Relaxed crystal structures

BaIn2Te (Cmcm), relaxed in r2SCAN+rVV10:
{"group": "Cmcm", "cell": {"a": 4.737, "b": 24.876, "c": 4.903}, "sites": [["Ba", "4c", 0, 0.3224, 0.25], ["Te", "4c", 0, 0.1816, 0.25], ["In", "4c", 0, 0.0532, 0.25], ["In", "4c", 0, 0.464, 0.25]]}

BaSi3 (P63/mmc), relaxed in r2SCAN+rVV10:
{"group": "P6_3/mmc", "cell": {"a": 6.841, "c": 4.559}, "sites": [["Ba", "2d", "1/3", "2/3", 0.75], ["Si", "6h", 0.1201, 0.2402, 0.25]]}

BaSi3 (P63/mmc), relaxed in PBE:
{"group": "P6_3/mmc", "cell": {"a": 6.846, "c": 4.604}, "sites": [["Ba", "2d", "1/3", "2/3", 0.75], ["Si", "6h", 0.121, 0.242, 0.25]]}

BaYSi4 (P6/mmm), relaxed in PBE:
{"group": "P6/mmm", "cell": {"a": 4.125, "c": 8.983}, "sites": [["Ba", "1a", 0, 0, 0], ["Y", "1b", 0, 0, 0.5], ["Si", "4h", "1/3", "2/3", 0.2755]]}

BaPtAu2 (Cmcm), relaxed in PBE:
{"group": "Cmcm", "cell": {"a": 7.027, "b": 12.951, "c": 4.479}, "sites": [["Ba", "4c", 0, 0.6806, 0.25], ["Pt", "4c", 0, 0.1296, 0.25], ["Au", "8g", 0.2064, 0.9332, 0.25]]}

BaAs (Fm-3m), relaxed in r2SCAN+rVV10:
{"group": "Fm-3m", "cell": {"a": 6.692}, "sites": [["Ba", "4a", 0, 0, 0], ["As", "4b", 0.5, 0.5, 0.5]]}

BaMgSbAs (I4/mmm), relaxed in r2SCAN+rVV10:
{"group": "I4/mmm", "cell": {"a": 4.398, "c": 23.984}, "sites": [["Ba", "4e", 0, 0, 0.1161], ["Mg", "4d", 0, 0.5, 0.25], ["Sb", "4c", 0, 0.5, 0], ["As", "4e", 0, 0, 0.3141]]}

BaBeAs2 (I4/mmm), relaxed in r2SCAN+rVV10:
{"group": "I4/mmm", "cell": {"a": 3.949, "c": 23.116}, "sites": [["Ba", "4e", 0, 0, 0.115], ["Be", "4d", 0, 0.5, 0.25], ["As", "4c", 0, 0.5, 0], ["As", "4e", 0, 0, 0.3057]]}

BaMgBiAs (I4/mmm), relaxed in r2SCAN+rVV10:
{"group": "I4/mmm", "cell": {"a": 4.492, "c": 23.89}, "sites": [["Ba", "4e", 0, 0, 0.1188], ["Mg", "4d", 0, 0.5, 0.25], ["Bi", "4c", 0, 0.5, 0], ["As", "4e", 0, 0, 0.3127]]}

BaMgSbAs (Imm2), relaxed in r2SCAN+rVV10:
{"group": "Imm2", "cell": {"a": 4.406, "b": 23.885, "c": 4.441}, "sites": [["Ba", "4d", 0, 0.1162, 0], ["Mg", "4d", 0, 0.2501, 0.4989], ["As", "4d", 0, 0.3139, -0.0012], ["Sb", "2a", 0, 0, 0.4923], ["Sb", "2b", 0, 0.5, 0.5561]]}

BaMgBiAs (Imm2), relaxed in r2SCAN+rVV10:
{"group": "Imm2", "cell": {"a": 4.493, "b": 23.863, "c": 4.509}, "sites": [["Ba", "4d", 0, 0.1188, 0], ["Mg", "4d", 0, 0.25, 0.4991], ["As", "4d", 0, 0.3126, -0.0009], ["Bi", "2a", 0, 0, 0.4932], ["Bi", "2b", 0, 0.5, 0.5253]]}
